Relaxed structures from a DFT study of gaseous Ir(hfac)(CO)2; name: dicarbonyl(hexafluoroacetylacetonato)iridium

They can include metastable forms and fragments. An ion may have rearranged or come apart. Learned potentials proposed many of the starting structures.

The neutral form of Ir(hfac)(CO)2 (7 C, 6 F, 1 H, 1 Ir and 4 O atoms, singlet), relaxed in ωB97X-D3(BJ):
19
pbc="F F F"
Ir -0.851 1.875 0.145
F 1.387 -2.612 2.109
C 0.916 -1.393 2.415
F 1.899 -0.704 3.01
F -0.085 -1.543 3.292
C 0.419 -0.629 1.167
O -0.067 0.5 1.453
C 0.551 -1.22 -0.092
C 0.128 -0.574 -1.257
C 0.302 -1.281 -2.619
F 0.867 -2.492 -2.494
F -0.891 -1.439 -3.207
F 1.076 -0.541 -3.423
O -0.407 0.563 -1.369
H 0.995 -2.209 -0.168
C -1.236 3.038 1.532
O -1.468 3.747 2.397
C -1.552 3.088 -1.065
O -1.982 3.826 -1.823

The cation of Ir(hfac)(CO)2 (7 C, 6 F, 1 H, 1 Ir and 4 O atoms, charge +1, doublet), relaxed in ωB97X-D3(BJ):
19
pbc="F F F"
Ir -0.791 1.758 0.597
F 3.126 -1.824 0.154
C 2.836 -0.572 0.506
F 3.581 0.269 -0.217
F 3.116 -0.405 1.8
C 1.342 -0.25 0.261
O 1.026 0.908 0.696
C 0.52 -1.173 -0.382
C -0.825 -0.918 -0.64
C -1.693 -1.97 -1.373
F -0.986 -3.06 -1.668
F -2.719 -2.311 -0.59
F -2.163 -1.435 -2.502
O -1.493 0.128 -0.343
H 0.944 -2.124 -0.697
C -0.06 3.306 1.501
O 0.401 4.186 2.027
C -2.561 2.534 0.479
O -3.6 2.952 0.393

The anion of Ir(hfac)(CO)2 (7 C, 6 F, 1 H, 1 Ir and 4 O atoms, charge -1, doublet), relaxed in ωB97X-D3(BJ):
19
pbc="F F F"
Ir -0.842 1.875 0.146
F 1.402 -2.61 2.111
C 0.909 -1.377 2.391
F 1.9 -0.715 3.049
F -0.073 -1.562 3.315
C 0.429 -0.641 1.172
O -0.07 0.548 1.472
C 0.543 -1.212 -0.094
C 0.13 -0.585 -1.267
C 0.287 -1.266 -2.597
F 0.857 -2.494 -2.503
F -0.899 -1.447 -3.239
F 1.06 -0.555 -3.463
O -0.423 0.612 -1.384
H 0.981 -2.205 -0.17
C -1.223 3.015 1.535
O -1.461 3.726 2.411
C -1.537 3.073 -1.06
O -1.97 3.821 -1.824
